Relaxed point defects in Zn2SnSiP4 (I-4)

Each is one defect in a periodic cell, named by the atoms that it adds and removes. Nearby atoms may have rearranged, and its site needn't be the most stable one. Unless it was free, the lattice is the bulk crystal's, which may come from another functional.

Au in place of one Zn atom (AuP24Si6Sn6Zn11, charge +3, atomic moments summing to 1.2 μB), relaxed in r2SCAN:
48
Lattice="2.756 -8.2679 -5.4499 2.756 8.2679 -5.4499 8.2679 -2.756 5.4499" pbc="T T T"
Au 5.506 0.01 -10.864
Zn 5.482 -2.786 -8.144
P 7.017 -4.127 -6.893
P 4.016 -1.395 -6.896
P 9.506 -1.41 -6.91
P 7.003 1.398 -6.875
P 3.999 4.111 -6.898
Zn 2.766 -2.765 -5.459
Sn 5.509 -0.011 -5.451
Sn 5.509 -5.515 -5.447
Zn 8.257 -2.753 -5.439
Zn 2.759 2.746 -5.444
P 6.899 -7.011 -3.989
P 4.118 -4.017 -3.996
P 9.637 -4.026 -4.001
P 6.902 -1.49 -3.989
P 4.116 1.49 -3.989
P 9.621 1.479 -3.99
P 6.907 4.022 -3.972
P 12.393 -1.438 -3.937
P 4.123 6.958 -3.943
Zn 2.778 -0.056 -2.768
Si 5.505 -8.238 -2.713
Zn 2.796 -5.485 -2.708
Zn 8.263 -5.51 -2.733
Si 5.523 -2.759 -2.738
Si 11.01 -2.77 -2.717
Zn 8.263 -0.008 -2.724
Si 5.511 2.75 -2.726
P 9.781 -6.875 -1.463
P 6.765 -4.162 -1.465
P 4.266 -1.36 -1.459
P 9.773 -1.352 -1.453
P 1.275 1.347 -1.506
P 6.77 1.358 -1.452
P 9.769 4.14 -1.505
Sn 8.252 -8.249 -0.059
Zn 5.523 -5.499 -0.003
Sn 2.77 -2.761 -0.044
Sn 8.268 -2.765 -0.048
Zn 5.505 0.012 -0.006
Sn 8.266 2.756 -0.006
P 9.656 -4.246 1.423
P 6.883 -1.271 1.419
P 9.672 1.258 1.455
Si 8.303 -5.536 2.669
Zn 5.503 -2.703 2.686
Si 8.243 0.005 2.677

Au in place of one Zn atom (AuP24Si6Sn6Zn11, atomic moments summing to 0.6 μB), relaxed in r2SCAN:
48
Lattice="2.756 -8.2679 -5.4499 2.756 8.2679 -5.4499 8.2679 -2.756 5.4499" pbc="T T T"
Zn 5.505 -2.769 -8.167
P 7.032 -4.122 -6.908
P 4.013 -1.398 -6.897
P 9.536 -1.406 -6.918
P 7.02 1.394 -6.901
P 3.994 4.132 -6.924
Sn 5.515 -5.514 -5.484
Sn 5.522 -0.003 -5.468
Zn 2.754 -2.761 -5.442
Zn 8.276 -2.756 -5.446
P 6.895 -7.005 -4.009
P 4.14 -4.021 -4.01
P 9.654 -4.022 -4.014
P 6.897 -1.497 -4.004
P 4.144 1.503 -4.029
P 9.647 1.465 -4.027
P 6.884 4.027 -4.029
P 12.429 -1.485 -3.929
P 4.121 6.998 -3.935
Zn 2.776 -0.002 -2.782
Si 5.528 -8.256 -2.715
Zn 2.777 -5.492 -2.718
Zn 8.279 -5.519 -2.742
Si 5.513 -2.757 -2.733
Si 11.024 -2.766 -2.716
Zn 8.265 -0.002 -2.733
Si 5.518 2.759 -2.741
P 9.784 -6.887 -1.465
P 6.772 -4.152 -1.472
P 4.251 -1.362 -1.47
P 9.765 -1.364 -1.461
P 1.305 1.388 -1.519
P 6.757 1.358 -1.467
P 9.732 4.129 -1.516
Sn 8.301 -8.3 -0.027
Zn 5.523 -5.511 -0.005
Sn 8.262 -2.755 -0.027
Sn 2.725 -2.731 -0.033
Au 0.012 0.001 -0.019
Zn 5.505 0.002 -0.004
Zn 11.022 0.007 -0.004
Sn 8.269 2.76 -0.046
P 9.639 -4.249 1.434
P 6.894 -1.254 1.431
P 9.655 1.281 1.429
Si 8.25 -5.514 2.691
Zn 5.505 -2.749 2.671
Si 8.289 0.009 2.695

Au in place of one Zn atom (AuP24Si6Sn6Zn11, charge +2, atomic moments summing to 1.8 μB), relaxed in r2SCAN:
48
Lattice="2.756 -8.2679 -5.4499 2.756 8.2679 -5.4499 8.2679 -2.756 5.4499" pbc="T T T"
Au 5.506 0.013 -10.877
Zn 5.49 -2.769 -8.159
P 7.012 -4.121 -6.904
P 4.018 -1.39 -6.903
P 9.51 -1.405 -6.909
P 7.001 1.393 -6.888
P 4.008 4.109 -6.9
Zn 2.765 -2.763 -5.457
Sn 5.515 -5.51 -5.439
Zn 8.256 -2.755 -5.438
Sn 5.51 -0.009 -5.449
Zn 2.757 2.747 -5.442
P 6.898 -7.012 -3.996
P 4.123 -4.014 -4.001
P 9.638 -4.021 -4.003
P 6.899 -1.493 -3.995
P 12.367 -1.441 -3.953
P 4.123 1.493 -3.994
P 9.625 1.489 -3.988
P 6.905 4.012 -3.978
P 4.155 6.963 -3.963
Zn 2.777 -0.055 -2.767
Si 5.514 -8.244 -2.71
Zn 2.785 -5.494 -2.722
Zn 8.264 -5.512 -2.731
Si 5.524 -2.76 -2.732
Si 11.004 -2.767 -2.71
Zn 8.26 -0.006 -2.724
Si 5.511 2.751 -2.719
P 9.774 -6.877 -1.461
P 6.767 -4.16 -1.464
P 4.268 -1.364 -1.463
P 9.766 -1.356 -1.452
P 1.29 1.358 -1.512
P 6.769 1.361 -1.454
P 9.755 4.131 -1.504
Sn 8.242 -8.244 -0.045
Zn 5.519 -5.505 -0.001
Sn 2.78 -2.769 -0.037
Sn 8.264 -2.765 -0.034
Zn 5.509 0.006 0
Sn 8.26 2.75 0.01
P 9.651 -4.254 1.422
P 6.887 -1.268 1.426
P 9.67 1.256 1.456
Si 8.3 -5.534 2.687
Zn 5.502 -2.712 2.692
Si 8.245 0.005 2.695

Au in place of one Zn atom (AuP64Si16Sn16Zn31, charge +1), relaxed in r2SCAN:
128
Lattice="0 -11.0239 -10.8998 -11.0239 0 -10.8998 11.0239 0 -10.8998" pbc="T T T"
Au -0.004 -8.274 -29.965
P 1.568 -9.716 -28.799
P -1.384 -9.522 -25.847
P 4.107 -9.542 -25.823
P 1.369 -7.02 -25.85
Zn -2.75 -11.021 -24.554
Si -0.007 -8.27 -24.555
Zn -8.277 -11.015 -24.494
Zn 8.261 -11.018 -24.514
P -4.239 -9.652 -23.277
P 1.249 -9.653 -23.28
P -1.263 -6.889 -23.279
P 4.227 -6.89 -23.282
P 1.246 -4.157 -23.277
P 6.764 -9.65 -23.245
Zn -0.005 -11.017 -21.818
Sn -8.268 -8.273 -21.758
Sn -2.755 -8.267 -21.811
Sn 2.742 -8.274 -21.814
Sn 8.258 -8.269 -21.754
Zn -0.009 -5.523 -21.819
Sn -2.765 -2.771 -21.798
Zn 0.011 -0.007 -21.769
P -6.845 -9.781 -20.363
P -1.367 -9.763 -20.36
P 4.133 -9.769 -20.361
P -4.146 -6.77 -20.358
P 1.356 -6.776 -20.361
P 6.832 -6.761 -20.362
P -1.371 -4.268 -20.358
P 4.136 -4.266 -20.356
P 1.378 -1.297 -20.359
P 9.605 -9.837 -20.275
Si -2.754 -11.019 -19.087
Si 2.745 -11.018 -19.081
Zn -5.5 -8.268 -19.074
Zn -0.003 -8.271 -19.074
Zn 5.488 -8.275 -19.075
Si -2.755 -5.523 -19.079
Si 2.743 -5.523 -19.087
Zn -5.516 -2.759 -19.057
Zn -0.005 -2.782 -19.077
Si -8.211 -5.451 -19.044
Si -2.823 -0.064 -19.045
P 9.444 -6.835 -17.896
P 6.977 -9.659 -17.804
P -4.012 -9.643 -17.806
P 1.492 -9.637 -17.801
P -6.989 -6.886 -17.804
P -1.499 -6.905 -17.802
P 3.999 -6.902 -17.805
P -4.013 -4.137 -17.808
P 1.49 -4.145 -17.804
P 6.979 -4.1 -17.795
P -1.513 -1.423 -17.804
P 4.035 -1.421 -17.796
Zn -8.279 -8.264 -16.404
Zn 8.26 -8.278 -16.399
Sn 5.49 -5.512 -16.359
Zn 2.747 -2.777 -16.356
Sn -0.008 -0.013 -16.398
Sn -0.005 -11.017 -16.345
Zn -2.756 -8.272 -16.349
Zn 2.746 -8.269 -16.345
Sn -5.496 -5.512 -16.334
Sn -0.005 -5.526 -16.342
Zn -2.761 -2.785 -16.335
P -1.392 -9.525 -14.886
P 4.109 -9.523 -14.885
P -4.119 -7.02 -14.888
P 1.382 -7.017 -14.881
P 6.902 -7.002 -14.922
P -6.907 -4.014 -14.908
P -1.396 -4.038 -14.881
P 4.111 -4.021 -14.892
P 9.627 -4.007 -14.915
P -4.128 -1.503 -14.906
P 1.383 -1.512 -14.915
P 6.9 -1.494 -14.893
Zn -8.288 -5.522 -13.659
Si -5.526 -8.269 -13.638
Si -0.005 -8.274 -13.608
Si 5.514 -8.272 -13.634
Zn -2.756 -5.532 -13.592
Zn 2.751 -5.522 -13.611
Zn 8.267 -5.51 -13.636
Si -5.517 -2.76 -13.637
Si -0.013 -2.768 -13.627
Si 5.504 -2.756 -13.634
Zn 2.74 -0.009 -13.636
P -4.263 -4.142 -12.36
P 6.767 -4.143 -12.369
P -6.771 -1.381 -12.358
P -1.26 -1.365 -12.373
P 4.243 -1.372 -12.367
P 1.248 -9.646 -12.315
P -1.255 -6.901 -12.313
P 4.25 -6.89 -12.344
P 1.261 -4.15 -12.339
P 9.752 -1.367 -12.34
Zn -5.545 -5.516 -10.935
Zn -0.021 -5.513 -10.863
Zn 5.519 -5.511 -10.912
Sn -8.267 -2.788 -10.929
Sn -2.772 -2.734 -10.926
Sn 2.751 -2.745 -10.897
Zn -5.491 -0.006 -10.933
Zn 5.495 -0.003 -10.913
P -1.392 -4.224 -9.458
P 4.165 -4.234 -9.463
P -4.149 -1.253 -9.453
P 6.848 -1.28 -9.464
P 1.358 -1.247 -9.457
P 1.409 -6.705 -9.371
Si -2.831 -5.45 -8.226
Zn -5.518 -2.762 -8.193
Zn -0.009 -2.737 -8.179
Si -8.203 -0.075 -8.231
P 1.499 -4.096 -6.906
P -1.502 -1.375 -6.906
P 4.003 -1.382 -6.911
Sn -0.007 -5.505 -5.499
Zn -2.761 -2.739 -5.457
Sn -5.504 -0.007 -5.461
Zn 2.749 -2.735 -5.439
Sn 5.484 -0.007 -5.434
P 1.386 -1.482 -3.984
Si -0.001 -2.75 -2.73

Au in place of one Zn atom (AuP64Si16Sn16Zn31, charge -1), relaxed in r2SCAN:
128
Lattice="0 -11.0239 -10.8998 -11.0239 0 -10.8998 11.0239 0 -10.8998" pbc="T T T"
Au -0.003 -8.263 -29.949
P 1.541 -9.655 -28.693
Sn 0.025 -11.012 -27.274
P -1.382 -9.528 -25.814
P 4.124 -9.521 -25.796
P 1.382 -7.007 -25.811
Zn -8.271 -11.016 -24.507
Zn -2.746 -11.021 -24.526
Zn 8.266 -11.02 -24.51
Si 0.001 -8.27 -24.541
Si 5.514 -8.276 -24.526
Zn -2.75 -5.513 -24.528
Zn 2.748 -5.515 -24.527
P -4.251 -9.651 -23.259
P 1.258 -9.651 -23.258
P 6.769 -9.642 -23.251
P -1.255 -6.891 -23.255
P 4.253 -6.885 -23.26
P 1.26 -4.136 -23.254
Zn -5.517 -11.012 -21.8
Sn -2.757 -8.269 -21.799
Sn 2.758 -8.269 -21.802
Sn 8.285 -8.294 -21.768
Zn 0.001 -5.512 -21.805
Zn 5.518 -5.522 -21.799
Sn 2.751 -2.753 -21.788
P 9.65 -9.806 -20.351
P -1.367 -4.252 -20.35
P -6.887 -9.764 -20.345
P -1.368 -9.768 -20.345
P 4.146 -9.765 -20.347
P -4.144 -6.77 -20.346
P 1.37 -6.769 -20.346
P 6.887 -6.769 -20.342
P 4.148 -4.257 -20.35
P 1.371 -1.253 -20.339
Zn -5.519 -8.27 -19.069
Zn 0.002 -8.27 -19.067
Zn 5.52 -8.267 -19.068
Si -2.756 -5.509 -19.079
Si 2.76 -5.511 -19.073
Si 8.259 -5.503 -19.052
Zn -5.51 -2.758 -19.063
Zn 5.512 -2.756 -19.069
Zn -0.002 -2.749 -19.068
Si 2.766 -0.005 -19.053
P -4.017 -9.642 -17.8
P 1.501 -9.645 -17.801
P 7.014 -9.649 -17.809
P -7.012 -6.887 -17.81
P -1.497 -6.894 -17.803
P 4.017 -6.896 -17.799
P 9.485 -6.88 -17.793
P -4.008 -4.128 -17.796
P 1.496 -4.13 -17.802
P 6.993 -4.108 -17.802
P -1.499 -1.375 -17.806
P 4.032 -1.403 -17.804
Sn 5.515 -11.019 -16.351
Zn -8.263 -8.273 -16.357
Zn 8.266 -8.263 -16.358
Sn -5.515 -5.516 -16.352
Sn 11.001 -5.525 -16.373
Zn -2.745 -2.749 -16.351
Zn -2.757 -8.269 -16.349
Zn 2.757 -8.268 -16.347
Sn 0 -5.511 -16.341
Sn 5.519 -5.507 -16.345
Zn 2.758 -2.754 -16.348
Zn 8.266 -2.759 -16.345
Sn 5.505 -0.006 -16.345
P -1.386 -9.522 -14.892
P 4.126 -9.526 -14.893
P -4.126 -7.01 -14.896
P 1.387 -7.012 -14.891
P 6.902 -7.015 -14.898
P -6.899 -4.013 -14.896
P -1.39 -4.015 -14.888
P 4.121 -4.016 -14.893
P 9.644 -4.012 -14.896
P -4.123 -1.497 -14.896
P 1.382 -1.501 -14.898
P 6.903 -1.494 -14.892
Si 0 -8.268 -13.611
Si 5.513 -8.259 -13.626
Zn -2.752 -5.522 -13.608
Zn 2.759 -5.515 -13.609
Si -5.512 -2.756 -13.623
Si 0.008 -2.755 -13.627
Si 5.513 -2.757 -13.628
Si 11.018 -2.757 -13.628
Zn 2.754 -0.003 -13.628
P 4.258 -6.894 -12.353
P 1.256 -4.137 -12.353
P 6.775 -4.142 -12.36
P -1.258 -1.376 -12.354
P 4.253 -1.372 -12.358
P 9.77 -1.376 -12.355
P 1.262 -9.644 -12.336
P -1.26 -6.893 -12.335
P -4.252 -4.14 -12.35
P -6.77 -1.374 -12.348
Sn 2.739 -8.24 -10.869
Zn 0.006 -5.508 -10.896
Zn 5.513 -5.513 -10.909
Sn -2.751 -2.759 -10.89
Sn 2.762 -2.76 -10.899
Sn 8.264 -2.751 -10.901
Zn 0.001 -0.001 -10.904
Zn 5.514 0.001 -10.908
Zn 11.018 -0.002 -10.897
P 1.376 -6.73 -9.451
P -4.148 -1.254 -9.45
P -1.371 -4.256 -9.44
P 4.167 -4.24 -9.449
P 1.368 -1.26 -9.447
P 6.859 -1.273 -9.448
Si 2.764 -5.502 -8.202
Zn 0.003 -2.764 -8.166
Si -2.76 -0.003 -8.172
Si 2.759 -0.004 -8.178
Si 8.261 -0.011 -8.201
P 1.5 -4.138 -6.905
P -1.497 -1.385 -6.9
P 4.014 -1.386 -6.897
Zn 2.747 -2.762 -5.452
Sn -0.001 -0.002 -5.442
P 1.391 -1.496 -3.99
